Relaxed structures from a DFT study of Ge on Ru's site at the I2 stacking fault on (0001) in Ru (P63/mmc)

They can include metastable forms and reference structures, such as a clean host or a free molecule. Learned potentials proposed many of the starting structures, and made any amorphous part.

A guest at one site (GeRu143), relaxed in r2SCAN:
144
Lattice="8.1128 -4.6839 0 0 9.3679 0 -1.3521 -0.7807 25.6536" pbc="T T T"
Ru 6.763 -3.903 2.086
Ru 2.705 -1.561 2.084
Ru 5.411 -1.561 2.089
Ru 1.353 0.781 2.099
Ru 4.057 0.782 2.086
Ru 6.762 0.782 2.089
Ru 0.001 3.123 2.084
Ru 2.705 3.122 2.086
Ru 5.408 3.122 2.087
Ru 1.354 5.467 2.089
Ru 4.058 5.465 2.089
Ru 0.001 7.808 2.086
Ru 4.06 -2.341 4.22
Ru 6.764 -2.34 4.229
Ru 0.002 0.001 4.22
Ru 2.708 0.002 4.22
Ru 5.412 0.001 4.219
Ru 1.355 2.344 4.22
Ru 4.058 2.343 4.231
Ru 6.762 2.342 4.22
Ru 0.002 4.687 4.22
Ru 2.707 4.686 4.219
Ru 5.41 4.685 4.22
Ru 1.355 7.028 4.229
Ru 6.762 -3.904 6.355
Ru 2.705 -1.561 6.353
Ru 5.413 -1.564 6.366
Ru 1.352 0.78 6.363
Ru 4.056 0.778 6.357
Ru 6.761 0.78 6.356
Ru 0.001 3.123 6.353
Ru 2.702 3.124 6.357
Ru 5.404 3.12 6.365
Ru 1.352 5.47 6.366
Ru 4.056 5.465 6.356
Ru 0 7.808 6.355
Ru 4.059 -2.342 8.466
Ru 6.768 -2.345 8.479
Ru 0.005 0.003 8.464
Ru 2.7 0.002 8.465
Ru 5.412 0 8.466
Ru 1.352 2.337 8.465
Ru 4.052 2.339 8.477
Ru 6.761 2.343 8.466
Ru 0.002 4.686 8.466
Ru 2.706 4.687 8.466
Ru 5.41 4.684 8.466
Ru 1.353 7.034 8.479
Ru 6.692 -3.918 10.616
Ru 2.736 -1.613 10.615
Ru 5.398 -1.564 10.603
Ru 4.107 0.765 10.617
Ru 6.752 0.776 10.597
Ru 5.402 3.119 10.603
Ru -0.029 3.176 10.615
Ru 2.716 3.174 10.617
Ru 1.344 5.457 10.603
Ru 4.048 5.459 10.597
Ru -0.047 7.754 10.616
Ge 1.349 0.779 10.675
Ru 5.438 -3.108 12.84
Ru 4.056 -0.773 12.828
Ru 6.768 -0.797 12.838
Ru 5.397 1.575 12.838
Ru 1.358 3.899 12.828
Ru 4.062 3.887 12.838
Ru 6.776 3.912 12.83
Ru 0.027 6.263 12.84
Ru 2.694 6.26 12.838
Ru 1.358 -0.817 12.856
Ru -0.028 1.585 12.856
Ru 2.746 1.585 12.857
Ru 4.055 -2.344 14.972
Ru 6.761 -2.344 14.962
Ru 0 0 14.97
Ru 2.703 0 14.97
Ru 5.409 -0.001 14.973
Ru 1.352 2.341 14.97
Ru 4.054 2.34 14.963
Ru 6.759 2.34 14.973
Ru -0.002 4.684 14.972
Ru 2.704 4.684 14.973
Ru 5.406 4.684 14.973
Ru 1.351 7.027 14.962
Ru 5.408 -3.122 17.084
Ru 1.351 -0.779 17.088
Ru 4.056 -0.78 17.078
Ru 6.76 -0.78 17.083
Ru 0.001 1.56 17.088
Ru 2.702 1.56 17.089
Ru 5.409 1.561 17.084
Ru 1.352 3.902 17.078
Ru 4.057 3.904 17.084
Ru 6.762 3.904 17.077
Ru 0.001 6.245 17.084
Ru 2.705 6.245 17.083
Ru 4.055 -2.344 19.223
Ru 6.757 -2.344 19.218
Ru -0.004 -0.002 19.224
Ru 2.703 -0.002 19.222
Ru 5.406 -0.003 19.224
Ru 1.35 2.342 19.222
Ru 4.054 2.34 19.217
Ru 6.758 2.341 19.222
Ru -0.002 4.683 19.223
Ru 2.701 4.683 19.224
Ru 5.407 4.682 19.222
Ru 1.349 7.024 19.218
Ru 5.408 -3.123 21.357
Ru 1.352 -0.781 21.357
Ru 4.056 -0.781 21.352
Ru 6.759 -0.781 21.355
Ru -0.001 1.561 21.357
Ru 2.704 1.561 21.358
Ru 5.407 1.56 21.354
Ru 1.351 3.903 21.352
Ru 4.055 3.902 21.354
Ru 6.76 3.903 21.353
Ru -0.001 6.245 21.357
Ru 2.703 6.245 21.355
Ru 4.055 -2.342 23.485
Ru 6.759 -2.342 23.481
Ru -0.003 -0.002 23.486
Ru 2.703 -0.001 23.484
Ru 5.406 -0.001 23.487
Ru 1.351 2.342 23.484
Ru 4.055 2.341 23.482
Ru 6.759 2.341 23.484
Ru -0.001 4.683 23.485
Ru 2.702 4.682 23.487
Ru 5.407 4.683 23.484
Ru 1.351 7.024 23.481
Ru 5.411 -3.122 25.614
Ru -1.349 -0.779 25.608
Ru 1.354 -0.779 25.61
Ru 4.058 -0.779 25.612
Ru 6.762 -0.78 25.614
Ru 0.002 1.562 25.61
Ru 2.706 1.562 25.615
Ru 5.411 1.562 25.614
Ru 1.354 3.904 25.612
Ru 4.058 3.905 25.614
Ru 0.001 6.247 25.614
Ru 2.706 6.246 25.614

A guest at one site (GeRu143), relaxed in r2SCAN:
144
Lattice="8.1128 -4.6839 0 0 9.3679 0 -1.3521 -0.7807 25.6536" pbc="T T T"
Ru 6.762 -3.903 2.089
Ru 2.704 -1.558 2.094
Ru 5.41 -1.56 2.084
Ru 1.354 0.782 2.089
Ru 4.059 0.782 2.083
Ru 6.762 0.782 2.082
Ru 0.002 3.121 2.094
Ru 2.707 3.124 2.083
Ru 5.413 3.125 2.095
Ru 1.354 5.465 2.084
Ru 4.058 5.465 2.082
Ru 0.001 7.807 2.089
Ru 4.059 -2.339 4.225
Ru 6.764 -2.334 4.213
Ru 0.004 0.002 4.238
Ru 2.713 0.001 4.214
Ru 5.412 0.002 4.218
Ru 1.358 2.349 4.214
Ru 4.061 2.344 4.224
Ru 6.761 2.339 4.216
Ru 0.004 4.685 4.225
Ru 2.708 4.686 4.218
Ru 5.406 4.686 4.216
Ru 1.361 7.024 4.213
Ru 6.765 -3.905 6.33
Ru 1.352 0.781 6.333
Ru 0.001 7.811 6.33
Ru 2.705 -1.562 6.354
Ru 5.408 -1.559 6.357
Ru 4.058 0.78 6.357
Ru 6.761 0.78 6.358
Ru 0 3.123 6.354
Ru 2.705 3.124 6.357
Ru 5.409 3.123 6.355
Ru 1.354 5.463 6.357
Ru 4.056 5.465 6.358
Ru 4.06 -2.341 8.47
Ru 6.769 -2.323 8.475
Ge 0 0 8.529
Ru 2.72 -0.014 8.475
Ru 5.411 0.001 8.473
Ru 4.057 2.342 8.469
Ru 6.745 2.34 8.476
Ru 1.348 2.363 8.475
Ru 0.002 4.686 8.47
Ru 2.707 4.685 8.473
Ru 5.399 4.671 8.476
Ru 1.373 7.023 8.475
Ru 2.695 -1.569 10.607
Ru 5.398 -1.575 10.606
Ru 4.041 0.786 10.606
Ru 6.763 0.778 10.607
Ru -0.011 3.118 10.607
Ru 2.701 3.107 10.606
Ru 5.398 3.116 10.608
Ru 1.336 5.462 10.606
Ru 4.055 5.468 10.607
Ru 6.712 -3.881 10.663
Ru 1.389 0.802 10.663
Ru -0.005 7.753 10.663
Ru 5.421 -3.125 12.813
Ru 1.35 -0.77 12.835
Ru 4.074 -0.775 12.846
Ru 6.764 -0.767 12.844
Ru 0.008 1.554 12.835
Ru 2.698 1.557 12.808
Ru 5.414 1.557 12.845
Ru 1.365 3.916 12.846
Ru 4.056 3.91 12.845
Ru 6.776 3.912 12.839
Ru 2.718 6.242 12.844
Ru 0.005 6.258 12.813
Ru 4.05 -2.341 14.975
Ru 6.755 -2.344 14.974
Ru -0.001 -0.001 14.975
Ru 2.704 0.001 14.973
Ru 5.406 -0.002 14.967
Ru 1.353 2.341 14.973
Ru 4.056 2.342 14.976
Ru 6.761 2.339 14.973
Ru -0.002 4.678 14.975
Ru 2.702 4.683 14.967
Ru 5.406 4.685 14.973
Ru 1.347 7.022 14.974
Ru 5.408 -3.122 17.081
Ru 1.352 -0.782 17.082
Ru 4.055 -0.781 17.089
Ru 6.759 -0.781 17.087
Ru -0.001 1.562 17.082
Ru 2.704 1.561 17.079
Ru 5.408 1.561 17.086
Ru 1.351 3.902 17.089
Ru 4.055 3.903 17.086
Ru 6.757 3.901 17.084
Ru 0 6.244 17.081
Ru 2.703 6.244 17.087
Ru 4.053 -2.343 19.222
Ru 6.757 -2.346 19.225
Ru -0.005 -0.003 19.219
Ru 2.7 -0.001 19.221
Ru 5.405 -0.002 19.214
Ru 1.349 2.339 19.221
Ru 4.054 2.341 19.224
Ru 6.758 2.341 19.224
Ru -0.003 4.681 19.222
Ru 2.7 4.682 19.214
Ru 5.406 4.682 19.224
Ru 1.347 7.025 19.225
Ru 5.406 -3.122 21.353
Ru 1.351 -0.781 21.354
Ru 4.056 -0.781 21.357
Ru 6.759 -0.782 21.355
Ru -0.001 1.561 21.354
Ru 2.703 1.561 21.352
Ru 5.407 1.56 21.355
Ru 1.351 3.903 21.357
Ru 4.054 3.903 21.355
Ru 6.76 3.903 21.362
Ru -0.001 6.243 21.353
Ru 2.702 6.244 21.355
Ru 4.054 -2.343 23.485
Ru 6.758 -2.343 23.485
Ru -0.002 -0.001 23.479
Ru 2.703 0 23.484
Ru 5.407 -0.001 23.482
Ru 1.351 2.341 23.484
Ru 4.055 2.341 23.486
Ru 6.759 2.342 23.481
Ru -0.002 4.682 23.485
Ru 2.702 4.683 23.482
Ru 5.408 4.683 23.481
Ru 1.35 7.024 23.485
Ru 2.705 -3.121 25.612
Ru 5.412 -3.121 25.608
Ru -1.349 -0.779 25.623
Ru 1.353 -0.779 25.608
Ru 4.059 -0.779 25.614
Ru 0.002 1.561 25.608
Ru 2.708 1.563 25.61
Ru 5.411 1.564 25.608
Ru -1.35 3.904 25.612
Ru 1.354 3.905 25.614
Ru 4.06 3.904 25.608
Ru 0.003 6.247 25.608

A guest at one site (GeRu143), relaxed in r2SCAN:
144
Lattice="8.1128 -4.6839 0 0 9.3679 0 -1.3521 -0.7807 25.6536" pbc="T T T"
Ru 6.758 -3.901 2.082
Ru 2.706 -1.565 2.081
Ru 5.411 -1.561 2.089
Ru 1.354 0.782 2.103
Ru 4.063 0.784 2.082
Ru 6.762 0.782 2.083
Ru -0.002 3.126 2.081
Ru 2.71 3.127 2.082
Ru 5.409 3.123 2.088
Ru 1.354 5.466 2.089
Ru 4.058 5.465 2.083
Ru 0.001 7.803 2.082
Ru 4.062 -2.341 4.218
Ru 6.761 -2.337 4.219
Ru -0.001 -0.001 4.196
Ru 2.711 -0.001 4.194
Ru 5.413 0.001 4.219
Ru 1.355 2.348 4.194
Ru 4.064 2.346 4.22
Ru 6.762 2.344 4.218
Ru 0.004 4.688 4.218
Ru 2.707 4.687 4.219
Ru 5.411 4.684 4.218
Ru 1.357 7.024 4.219
Ge 1.355 0.783 6.343
Ru 6.74 -3.89 6.36
Ru 2.704 -1.586 6.362
Ru 5.406 -1.561 6.362
Ru 4.076 0.793 6.36
Ru 6.761 0.781 6.363
Ru -0.022 3.135 6.362
Ru 2.725 3.133 6.36
Ru 5.41 3.124 6.364
Ru 1.352 5.462 6.362
Ru 4.057 5.465 6.363
Ru 0.001 7.782 6.36
Ru 4.061 -2.342 8.479
Ru 6.76 -2.339 8.479
Ru 0.003 0.002 8.498
Ru 2.7 0.003 8.5
Ru 5.411 -0.002 8.478
Ru 1.353 2.337 8.5
Ru 4.061 2.345 8.478
Ru 6.759 2.342 8.479
Ru 0.002 4.688 8.479
Ru 2.704 4.687 8.478
Ru 5.408 4.683 8.479
Ru 1.354 7.024 8.479
Ru 6.747 -3.921 10.617
Ru 2.71 -1.565 10.619
Ru 5.398 -1.563 10.603
Ru 1.341 0.774 10.587
Ru 4.058 0.761 10.616
Ru 6.75 0.774 10.612
Ru -0.001 3.13 10.619
Ru 2.688 3.134 10.616
Ru 5.404 3.12 10.607
Ru 1.345 5.456 10.603
Ru 4.045 5.459 10.612
Ru -0.022 7.803 10.617
Ru 5.421 -3.118 12.84
Ru 1.36 -0.786 12.846
Ru 4.06 -0.774 12.836
Ru 6.773 -0.779 12.839
Ru -0.001 1.571 12.846
Ru 2.722 1.572 12.848
Ru 5.411 1.566 12.838
Ru 1.36 3.903 12.836
Ru 4.062 3.903 12.838
Ru 6.773 3.911 12.836
Ru 0.01 6.254 12.84
Ru 2.712 6.255 12.839
Ru 4.055 -2.343 14.974
Ru 6.759 -2.343 14.972
Ru 0 0 14.972
Ru 2.702 -0.001 14.97
Ru 5.408 -0.001 14.975
Ru 1.35 2.341 14.97
Ru 4.055 2.341 14.972
Ru 6.759 2.34 14.973
Ru -0.002 4.683 14.974
Ru 2.703 4.684 14.975
Ru 5.406 4.683 14.973
Ru 1.35 7.025 14.972
Ru 5.408 -3.124 17.085
Ru 1.351 -0.78 17.085
Ru 4.056 -0.78 17.082
Ru 6.759 -0.78 17.083
Ru 0 1.56 17.085
Ru 2.703 1.561 17.084
Ru 5.409 1.56 17.083
Ru 1.352 3.903 17.082
Ru 4.055 3.904 17.083
Ru 6.761 3.904 17.082
Ru -0.002 6.245 17.085
Ru 2.704 6.244 17.083
Ru 4.054 -2.343 19.222
Ru 6.757 -2.343 19.22
Ru -0.004 -0.003 19.227
Ru 2.702 -0.002 19.221
Ru 5.404 -0.003 19.224
Ru 1.35 2.341 19.221
Ru 4.054 2.341 19.219
Ru 6.757 2.341 19.221
Ru -0.002 4.682 19.222
Ru 2.7 4.682 19.224
Ru 5.406 4.682 19.221
Ru 1.35 7.023 19.22
Ru 5.406 -3.123 21.355
Ru 1.351 -0.781 21.352
Ru 4.055 -0.781 21.355
Ru 6.759 -0.781 21.355
Ru -0.001 1.561 21.352
Ru 2.704 1.561 21.355
Ru 5.407 1.561 21.355
Ru 1.351 3.903 21.355
Ru 4.055 3.903 21.355
Ru 6.76 3.903 21.353
Ru -0.001 6.244 21.355
Ru 2.703 6.244 21.355
Ru 4.055 -2.343 23.483
Ru 6.758 -2.344 23.479
Ru -0.001 -0.001 23.493
Ru 2.701 0 23.479
Ru 5.407 -0.001 23.484
Ru 1.35 2.34 23.479
Ru 4.054 2.341 23.482
Ru 6.76 2.342 23.48
Ru -0.002 4.684 23.483
Ru 2.703 4.683 23.484
Ru 5.408 4.683 23.48
Ru 1.349 7.025 23.479
Ru 5.412 -3.122 25.617
Ru -1.35 -0.779 25.611
Ru 1.355 -0.78 25.612
Ru 4.059 -0.779 25.609
Ru 6.762 -0.779 25.609
Ru 0.002 1.563 25.612
Ru 2.705 1.562 25.616
Ru 5.411 1.562 25.609
Ru 1.355 3.904 25.609
Ru 4.058 3.905 25.609
Ru 0.003 6.248 25.617
Ru 2.706 6.246 25.609

A guest at one site (GeRu143), relaxed in r2SCAN:
144
Lattice="8.1128 -4.6839 0 0 9.3679 0 -1.3521 -0.7807 25.6536" pbc="T T T"
Ru 6.74 -3.89 2.089
Ru 2.705 -1.586 2.089
Ru 5.406 -1.559 2.089
Ge 1.355 0.782 2.094
Ru 4.078 0.794 2.089
Ru 6.762 0.781 2.089
Ru -0.021 3.136 2.089
Ru 2.726 3.135 2.089
Ru 5.412 3.125 2.088
Ru 1.353 5.461 2.089
Ru 4.058 5.465 2.089
Ru 0.001 7.782 2.089
Ru 4.061 -2.34 4.227
Ru 6.762 -2.338 4.225
Ru 5.412 0.001 4.228
Ru 4.062 2.345 4.225
Ru 6.763 2.344 4.228
Ru 0.003 4.687 4.227
Ru 2.707 4.687 4.228
Ru 5.411 4.685 4.228
Ru 1.356 7.025 4.225
Ru -0.002 -0.001 4.251
Ru 2.711 -0.001 4.253
Ru 1.355 2.348 4.253
Ru 1.353 0.781 6.349
Ru 6.758 -3.901 6.369
Ru 2.705 -1.566 6.372
Ru 5.41 -1.562 6.36
Ru 4.061 0.783 6.369
Ru 6.761 0.781 6.368
Ru -0.003 3.125 6.372
Ru 2.709 3.125 6.369
Ru 5.408 3.122 6.362
Ru 1.352 5.466 6.36
Ru 4.057 5.465 6.368
Ru 0 7.803 6.369
Ru 4.059 -2.342 8.479
Ru 6.763 -2.342 8.471
Ru 0.002 0.001 8.475
Ru 2.705 0.002 8.477
Ru 5.41 0.001 8.479
Ru 1.354 2.342 8.477
Ru 4.057 2.343 8.472
Ru 6.763 2.343 8.479
Ru 0.001 4.686 8.479
Ru 2.706 4.685 8.479
Ru 5.41 4.685 8.479
Ru 1.354 7.028 8.471
Ru 6.756 -3.912 10.613
Ru 2.698 -1.566 10.615
Ru 5.399 -1.562 10.609
Ru 1.342 0.775 10.595
Ru 4.05 0.772 10.613
Ru 6.751 0.775 10.607
Ru -0.007 3.119 10.615
Ru 2.694 3.121 10.613
Ru 5.402 3.119 10.612
Ru 1.346 5.457 10.609
Ru 4.047 5.459 10.607
Ru -0.01 7.807 10.613
Ru 5.42 -3.118 12.841
Ru 1.364 -0.781 12.839
Ru 4.065 -0.778 12.833
Ru 6.771 -0.779 12.837
Ru 0.005 1.572 12.839
Ru 2.715 1.567 12.841
Ru 5.413 1.569 12.836
Ru 1.359 3.909 12.833
Ru 4.065 3.903 12.836
Ru 6.767 3.907 12.833
Ru 0.01 6.253 12.841
Ru 2.711 6.254 12.837
Ru 4.055 -2.342 14.97
Ru 6.76 -2.343 14.969
Ru -0.002 -0.001 14.972
Ru 2.703 0 14.969
Ru 5.406 -0.001 14.971
Ru 1.351 2.341 14.969
Ru 4.054 2.341 14.97
Ru 6.76 2.341 14.969
Ru -0.001 4.683 14.97
Ru 2.702 4.683 14.971
Ru 5.407 4.684 14.969
Ru 1.351 7.026 14.969
Ru 5.408 -3.123 17.082
Ru 1.351 -0.78 17.079
Ru 4.056 -0.78 17.081
Ru 6.759 -0.78 17.081
Ru 0 1.56 17.079
Ru 2.703 1.561 17.083
Ru 5.409 1.56 17.081
Ru 1.352 3.903 17.081
Ru 4.056 3.904 17.081
Ru 6.761 3.904 17.079
Ru -0.001 6.245 17.082
Ru 2.704 6.244 17.081
Ru 4.054 -2.344 19.219
Ru 6.757 -2.345 19.215
Ru -0.003 -0.002 19.234
Ru 2.7 -0.001 19.216
Ru 5.406 -0.001 19.221
Ru 1.349 2.339 19.216
Ru 4.052 2.34 19.217
Ru 6.758 2.342 19.216
Ru -0.003 4.683 19.219
Ru 2.702 4.682 19.221
Ru 5.407 4.682 19.216
Ru 1.347 7.024 19.215
Ru 4.056 -0.781 21.35
Ru 1.352 3.903 21.35
Ru 5.408 -3.124 21.36
Ru 1.352 -0.782 21.353
Ru 6.758 -0.781 21.35
Ru -0.001 1.562 21.353
Ru 2.702 1.56 21.36
Ru 5.407 1.56 21.35
Ru 4.054 3.903 21.35
Ru 6.759 3.902 21.354
Ru -0.002 6.245 21.36
Ru 2.703 6.243 21.35
Ru 4.055 -2.344 23.486
Ru 6.755 -2.341 23.474
Ru -0.002 -0.001 23.495
Ru 2.707 0 23.476
Ru 5.406 -0.002 23.48
Ru 1.354 2.344 23.476
Ru 4.054 2.34 23.485
Ru 6.758 2.336 23.477
Ru -0.002 4.684 23.486
Ru 2.702 4.683 23.48
Ru 5.403 4.685 23.477
Ru 1.35 7.02 23.474
Ru 2.708 -3.122 25.609
Ru 5.409 -3.12 25.61
Ru 1.356 -0.782 25.585
Ru 4.059 -0.781 25.609
Ru 0.001 1.565 25.585
Ru 2.709 1.564 25.61
Ru 5.409 1.562 25.608
Ru -1.35 3.906 25.609
Ru 1.353 3.905 25.609
Ru 4.057 3.903 25.608
Ru 6.76 3.903 25.586
Ru 0.003 6.244 25.61

A guest at one site (GeRu143), relaxed in r2SCAN:
144
Lattice="8.1128 -4.6839 0 0 9.3679 0 -1.3521 -0.7807 25.6536" pbc="T T T"
Ru 6.759 -3.9 2.119
Ru 2.708 -1.563 2.092
Ru 5.408 -1.561 2.094
Ru 1.357 0.783 2.116
Ru 4.058 0.784 2.094
Ru 6.763 0.781 2.093
Ru 0 3.127 2.092
Ru 2.708 3.123 2.094
Ru 5.406 3.121 2.091
Ru 1.352 5.464 2.094
Ru 4.058 5.467 2.093
Ru 0.002 7.804 2.119
Ru 4.058 -2.339 4.221
Ru 6.763 -2.335 4.233
Ru 0.003 0.002 4.209
Ru 2.712 0 4.23
Ru 5.412 0.002 4.227
Ru 1.356 2.348 4.23
Ru 4.061 2.344 4.224
Ru 6.76 2.34 4.231
Ru 0.003 4.684 4.221
Ru 2.708 4.686 4.227
Ru 5.406 4.684 4.231
Ru 1.36 7.024 4.233
Ru 6.76 -3.903 6.364
Ru 2.704 -1.56 6.359
Ru 5.408 -1.56 6.366
Ru 1.352 0.781 6.364
Ru 4.058 0.78 6.366
Ru 6.76 0.78 6.367
Ru 0.001 3.122 6.359
Ru 2.704 3.124 6.366
Ru 5.41 3.124 6.359
Ru 1.353 5.463 6.366
Ru 4.055 5.464 6.367
Ru 0 7.806 6.364
Ru 4.056 -2.341 8.476
Ru 6.762 -2.341 8.479
Ru 0.001 0.001 8.467
Ru 2.704 0 8.479
Ru 5.409 0.001 8.475
Ru 1.353 2.342 8.479
Ru 4.059 2.344 8.476
Ru 6.762 2.344 8.478
Ru 0.001 4.683 8.476
Ru 2.705 4.684 8.475
Ru 5.411 4.684 8.478
Ru 1.354 7.027 8.479
Ru 6.75 -3.905 10.611
Ru 2.694 -1.566 10.607
Ru 5.4 -1.567 10.606
Ru 1.346 0.777 10.614
Ru 4.048 0.777 10.607
Ru 6.754 0.777 10.609
Ru -0.009 3.116 10.607
Ru 2.697 3.117 10.607
Ru 5.399 3.117 10.607
Ru 1.343 5.46 10.606
Ru 4.05 5.46 10.609
Ru -0.007 7.798 10.611
Ru 5.415 -3.118 12.834
Ru 1.36 -0.775 12.835
Ru 4.067 -0.774 12.839
Ru 6.768 -0.773 12.838
Ru 0.009 1.565 12.835
Ru 2.709 1.564 12.833
Ru 5.417 1.564 12.836
Ru 1.363 3.909 12.839
Ru 4.063 3.91 12.836
Ru 6.773 3.91 12.845
Ru 0.008 6.248 12.834
Ru 2.714 6.248 12.838
Ru 4.055 -2.342 14.969
Ru 6.759 -2.343 14.97
Ru -0.002 -0.001 14.967
Ru 2.703 -0.001 14.969
Ru 5.408 -0.001 14.969
Ru 1.351 2.341 14.969
Ru 4.056 2.342 14.97
Ru 6.759 2.342 14.966
Ru -0.001 4.682 14.969
Ru 2.703 4.683 14.969
Ru 5.408 4.683 14.966
Ru 1.351 7.025 14.97
Ru 5.409 -3.123 17.076
Ru 1.351 -0.781 17.077
Ru 4.056 -0.781 17.081
Ru 6.76 -0.782 17.081
Ru -0.001 1.56 17.077
Ru 2.705 1.562 17.08
Ru 5.409 1.562 17.078
Ru 1.352 3.903 17.081
Ru 4.057 3.903 17.078
Ru 6.761 3.904 17.093
Ru 0 6.246 17.076
Ru 2.702 6.246 17.081
Ru 4.053 -2.343 19.217
Ru 6.758 -2.346 19.226
Ru -0.002 -0.001 19.22
Ru 2.702 -0.002 19.216
Ru 5.405 -0.002 19.216
Ru 1.349 2.341 19.216
Ru 4.056 2.341 19.226
Ru 6.758 2.339 19.219
Ru -0.002 4.682 19.217
Ru 2.701 4.682 19.216
Ru 5.404 4.683 19.219
Ru 1.347 7.025 19.226
Ru 5.406 -3.118 21.346
Ru 1.356 -0.783 21.347
Ru 4.055 -0.781 21.349
Ru 0 1.566 21.347
Ru 5.404 1.556 21.348
Ru 1.351 3.902 21.349
Ru 4.05 3.901 21.348
Ru 0.003 6.241 21.346
Ru 6.76 -0.783 21.357
Ru 2.703 1.561 21.356
Ru 6.759 3.902 21.366
Ru 2.702 6.245 21.357
Ru 4.053 -2.342 23.48
Ru 6.758 -2.341 23.481
Ru 0 0 23.457
Ru 2.703 0 23.48
Ru 5.407 -0.003 23.48
Ru 1.351 2.341 23.48
Ru 4.052 2.339 23.481
Ru 6.76 2.34 23.455
Ru -0.002 4.681 23.48
Ru 2.701 4.684 23.48
Ru 5.406 4.684 23.455
Ru 1.352 7.023 23.481
Ru 2.71 -3.123 25.613
Ru 5.411 -3.097 25.613
Ru 1.376 -0.792 25.613
Ru 4.058 -0.779 25.613
Ru 0.002 1.588 25.613
Ru 2.704 1.561 25.612
Ru 5.391 1.552 25.613
Ru -1.349 3.908 25.613
Ru 1.354 3.904 25.613
Ru 4.039 3.893 25.613
Ge 6.76 3.903 25.62
Ru 0.024 6.235 25.613
